Relaxed surfaces of CuAu3 (Pm-3m)

Miller indices refer to the conventional cell with roughly a = 4.0 Å. A slab's termination, or an adsorbate's site, needn't be the most stable one. Unless it was free, the lattice is the bulk crystal's, which may come from another functional.

A (111) slab (21 Au and 7 Cu atoms), relaxed in r2SCAN:
28
Lattice="5.6709 0 0 2.8355 4.9112 0 0 0 28.1109" pbc="T T F"
Au 1.438 0.83 7.076
Au 4.233 0.83 7.076
Au 2.835 3.251 7.076
Cu 5.671 3.274 7.243
Cu 2.835 1.637 9.412
Au 5.671 1.63 9.439
Au 4.247 4.096 9.439
Au 7.095 4.096 9.439
Cu 0 0 11.734
Au 2.835 0.002 11.743
Au 1.42 2.454 11.743
Au 4.251 2.454 11.743
Au 1.418 0.819 14.055
Au 4.253 0.819 14.055
Au 2.835 3.274 14.055
Cu 5.671 3.274 14.055
Cu 2.835 1.637 16.377
Au 5.671 1.635 16.368
Au 4.251 4.094 16.368
Au 7.091 4.094 16.368
Cu 0 0 18.699
Au 2.835 0.007 18.672
Au 1.424 2.452 18.672
Au 4.247 2.452 18.672
Cu 5.671 3.274 20.868
Au 1.398 0.807 21.035
Au 4.273 0.807 21.035
Au 2.835 3.297 21.035

A (211) slab (42 Au and 14 Cu atoms), relaxed in r2SCAN:
56
Lattice="5.6709 0 0 0 13.8909 0 0 0 25.6794" pbc="T T F"
Au 0 11.69 7.251
Cu 2.835 11.935 7.412
Au 1.413 0.169 7.924
Au 4.258 0.169 7.924
Au 1.439 7.195 8.149
Au 4.232 7.195 8.149
Au 2.835 9.533 8.317
Au 2.835 2.353 8.67
Cu 0 9.398 8.695
Cu 0 2.305 8.865
Au 1.405 4.606 9.351
Au 4.265 4.606 9.351
Au 1.413 11.582 9.65
Au 4.258 11.582 9.65
Au 0 0.03 10.42
Cu 2.835 0.022 10.397
Cu 2.835 6.837 10.423
Au 0 6.769 10.456
Au 1.425 9.186 11.118
Au 4.246 9.186 11.118
Au 1.425 2.372 11.205
Au 4.246 2.372 11.205
Au 2.835 4.642 12.005
Cu 0 11.543 12.04
Au 2.835 11.529 12.044
Cu 0 4.613 12.087
Au 1.418 0 12.84
Au 4.253 0 12.84
Au 1.418 6.945 12.84
Au 4.253 6.945 12.84
Cu 2.835 2.348 13.639
Au 0 2.362 13.636
Cu 2.835 9.278 13.592
Au 0 9.249 13.675
Au 1.41 11.519 14.474
Au 4.261 11.519 14.474
Au 1.41 4.705 14.561
Au 4.26 4.705 14.561
Au 2.835 7.122 15.223
Cu 0 7.054 15.257
Cu 0 13.869 15.282
Au 2.835 13.861 15.259
Au 1.423 2.309 16.029
Au 4.248 2.309 16.029
Au 1.43 9.284 16.328
Au 4.241 9.284 16.328
Cu 2.835 11.586 16.814
Cu 2.835 4.493 16.984
Au 0 11.538 17.01
Au 0 4.358 17.363
Au 1.397 6.696 17.53
Au 4.274 6.696 17.53
Au 1.423 13.722 17.755
Au 4.248 13.722 17.755
Cu 0 1.956 18.267
Au 2.835 2.201 18.429

A (310) slab (54 Au and 18 Cu atoms), relaxed in r2SCAN:
72
Lattice="8.0199 0 0 0 12.6806 0 0 0 25.6325" pbc="T T F"
Cu 0 5.048 7.505
Au 1.844 3.166 7.795
Au 6.176 3.166 7.795
Au 0 11.646 7.817
Au 1.942 9.699 8.008
Au 6.078 9.699 8.008
Cu 4.01 1.768 8.3
Au 0 7.601 8.333
Au 4.01 7.866 8.405
Cu 0 1.415 8.539
Au 2.544 12.366 8.48
Au 5.476 12.366 8.48
Au 2.108 5.835 8.785
Au 5.912 5.835 8.785
Au 4.01 3.984 9.557
Cu 4.01 10.311 9.605
Au 0 3.874 9.806
Cu 0 10.039 9.828
Au 2.058 1.88 10.299
Au 5.962 1.88 10.299
Au 1.985 8.17 10.322
Au 6.035 8.17 10.322
Au 0 12.638 10.816
Cu 4.01 6.366 10.863
Au 4.01 12.644 10.938
Cu 0 6.329 10.956
Au 2.049 4.462 11.529
Au 5.971 4.462 11.529
Au 2.002 10.8 11.497
Au 6.018 10.8 11.497
Cu 0 2.493 12.157
Cu 4.01 2.526 12.201
Au 0 8.895 12.223
Au 4.01 8.937 12.182
Au 2.005 0.634 12.816
Au 6.015 0.634 12.816
Au 2.005 6.974 12.816
Au 6.015 6.974 12.816
Au 4.01 5.053 13.409
Cu 0 11.423 13.432
Au 0 5.012 13.45
Cu 4.01 11.455 13.475
Au 2.008 3.149 14.135
Au 6.012 3.149 14.135
Au 1.961 9.487 14.104
Au 6.059 9.487 14.104
Au 0 1.305 14.695
Cu 4.01 7.62 14.676
Au 4.01 1.311 14.817
Cu 0 7.582 14.769
Au 2.025 5.779 15.31
Au 5.995 5.779 15.31
Au 1.952 12.069 15.334
Au 6.068 12.069 15.334
Cu 4.01 3.91 15.804
Au 4.01 10.075 15.827
Cu 0 3.638 16.028
Au 0 9.964 16.075
Au 1.902 8.114 16.848
Au 6.118 8.114 16.848
Cu 4.01 12.534 17.094
Au 1.466 1.583 17.153
Au 6.554 1.583 17.153
Au 0 6.083 17.227
Au 4.01 6.348 17.299
Cu 0 12.18 17.333
Au 2.068 4.25 17.624
Au 5.952 4.25 17.624
Au 4.01 2.302 17.815
Au 2.166 10.783 17.838
Au 5.854 10.783 17.838
Cu 4.01 8.901 18.128

A (221) slab (48 Au and 16 Cu atoms), relaxed in r2SCAN:
64
Lattice="5.6709 0 0 0 17.0128 0 0 0 24.9132" pbc="T T F"
Au 0 15.829 7.379
Cu 2.835 15.772 7.448
Au 1.407 13.523 7.732
Au 4.264 13.523 7.732
Au 1.478 5.148 7.838
Au 4.193 5.148 7.838
Au 0 2.856 8.433
Au 2.835 11.266 8.415
Cu 2.835 2.946 8.574
Cu 0 11.33 8.605
Au 1.45 0.577 8.906
Au 4.221 0.577 8.906
Au 1.429 9.024 9.022
Au 4.242 9.024 9.022
Au 0 6.701 9.632
Cu 2.835 6.731 9.625
Cu 0 15.136 9.894
Au 2.835 15.122 9.902
Au 1.395 4.328 10.528
Au 4.276 4.328 10.528
Au 1.427 12.732 10.484
Au 4.244 12.732 10.484
Au 2.835 1.915 11.047
Cu 0 1.912 11.059
Cu 2.835 10.383 11.115
Au 0 10.373 11.203
Au 1.419 7.988 11.725
Au 4.252 7.988 11.725
Au 1.405 16.636 11.766
Au 4.266 16.636 11.766
Au 0 14.199 12.413
Au 2.835 5.649 12.5
Cu 0 5.683 12.463
Cu 2.835 14.166 12.451
Au 1.431 3.212 13.148
Au 4.24 3.212 13.148
Au 1.417 11.86 13.188
Au 4.254 11.86 13.188
Au 2.835 9.476 13.71
Cu 0 9.465 13.798
Au 0 0.92 13.866
Cu 2.835 0.924 13.854
Au 1.408 7.116 14.429
Au 4.263 7.116 14.429
Au 1.44 15.521 14.385
Au 4.231 15.521 14.385
Au 0 4.726 15.011
Cu 2.835 4.712 15.019
Cu 0 13.118 15.288
Au 2.835 13.147 15.281
Au 1.407 10.824 15.891
Au 4.264 10.824 15.891
Au 1.385 2.258 16.008
Au 4.286 2.258 16.008
Cu 2.835 8.519 16.308
Cu 0 16.902 16.339
Au 0 8.583 16.499
Au 2.835 16.993 16.48
Au 1.357 14.701 17.076
Au 4.314 14.701 17.076
Au 1.428 6.325 17.181
Au 4.243 6.325 17.181
Au 2.835 4.02 17.534
Cu 0 4.076 17.466

A (221) slab (24 Au and 8 Cu atoms), relaxed in r2SCAN with the first 12 atoms held:
32
Lattice="5.6709 0 0 2.8355 8.5064 0 0 0 24.2449" pbc="T T F"
Au 1.418 4.253 10.452
Au 4.253 4.253 10.452
Au 2.835 1.89 11.12
Cu 5.671 1.89 11.12
Au 4.253 8.034 11.788
Au 7.089 8.034 11.788
Au 2.835 5.671 12.457
Cu 5.671 5.671 12.457
Au 1.418 3.308 13.125
Au 4.253 3.308 13.125
Cu 2.835 0.945 13.793
Au 5.671 0.945 13.793
Au 2.835 7.349 7.37
Cu 5.671 7.299 7.418
Au 4.246 5.043 7.686
Au 7.096 5.043 7.686
Au 5.671 2.79 8.4
Cu 2.835 2.888 8.553
Au 1.449 0.546 8.97
Au 4.222 0.546 8.97
Cu 2.835 6.617 9.887
Au 5.671 6.604 9.857
Au 4.273 7.037 14.41
Au 7.069 7.037 14.41
Au 5.671 4.629 15.235
Cu 2.835 4.599 15.266
Au 1.436 2.306 15.875
Au 4.235 2.306 15.875
Cu 2.835 8.475 16.308
Au 2.835 0.036 16.48
Au 4.197 6.22 17.051
Au 7.145 6.22 17.051

A (211) slab (21 Au and 7 Cu atoms), relaxed in r2SCAN with the first 12 atoms held:
28
Lattice="5.6709 0 0 0 6.9454 0 0 0 24.8609" pbc="T T F"
Au 0 0 10.384
Cu 2.835 0 10.384
Au 1.418 2.315 11.203
Au 4.253 2.315 11.203
Cu 0 4.63 12.021
Au 2.835 4.63 12.021
Au 1.418 0 12.84
Au 4.253 0 12.84
Au 0 2.315 13.658
Cu 2.835 2.315 13.658
Au 1.418 4.63 14.477
Au 4.253 4.63 14.477
Au 0 4.751 7.232
Cu 2.835 4.923 7.423
Au 1.432 0.173 7.925
Au 4.239 0.173 7.925
Au 2.835 2.463 8.467
Cu 0 2.362 8.72
Au 1.41 4.616 9.612
Au 4.261 4.616 9.612
Au 2.835 0.102 15.232
Cu 0 0.088 15.267
Au 1.44 2.343 16.241
Au 4.23 2.343 16.241
Cu 2.835 4.632 16.795
Au 0 4.534 17.039
Au 1.407 6.794 17.582
Au 4.264 6.794 17.582

A (110) slab (36 Au and 12 Cu atoms), relaxed in r2SCAN:
48
Lattice="5.6709 0 0 0 8.0199 0 0 0 31.2328" pbc="T T F"
Au 0 0 7.414
Cu 2.835 0 7.544
Au 1.409 2.09 8.444
Au 4.262 2.09 8.444
Au 1.409 5.929 8.444
Au 4.262 5.929 8.444
Cu 0 4.01 9.781
Au 2.835 4.01 9.851
Cu 0 0 10.039
Au 2.835 0 10.103
Au 1.409 2.069 11.352
Au 4.262 2.069 11.352
Au 1.409 5.951 11.352
Au 4.262 5.951 11.352
Au 0 0 12.738
Cu 2.835 0 12.801
Au 0 4.01 12.831
Cu 2.835 4.01 12.774
Au 1.419 1.983 14.198
Au 4.252 1.983 14.198
Au 1.419 6.037 14.198
Au 4.252 6.037 14.198
Cu 0 0 15.602
Au 2.835 0 15.643
Cu 0 4.01 15.631
Au 2.835 4.01 15.59
Au 1.419 2.027 17.035
Au 4.252 2.027 17.035
Au 1.419 5.993 17.035
Au 4.252 5.993 17.035
Au 0 0 18.402
Cu 2.835 4.01 18.431
Cu 2.835 0 18.459
Au 0 4.01 18.495
Au 1.409 1.941 19.881
Au 4.262 1.941 19.881
Au 1.409 6.078 19.881
Au 4.262 6.078 19.881
Au 2.835 4.01 21.13
Cu 0 4.01 21.194
Au 2.835 0 21.382
Cu 0 0 21.452
Au 1.409 1.919 22.788
Au 4.262 1.919 22.788
Au 1.409 6.1 22.788
Au 4.262 6.1 22.788
Cu 2.835 4.01 23.689
Au 0 4.01 23.819
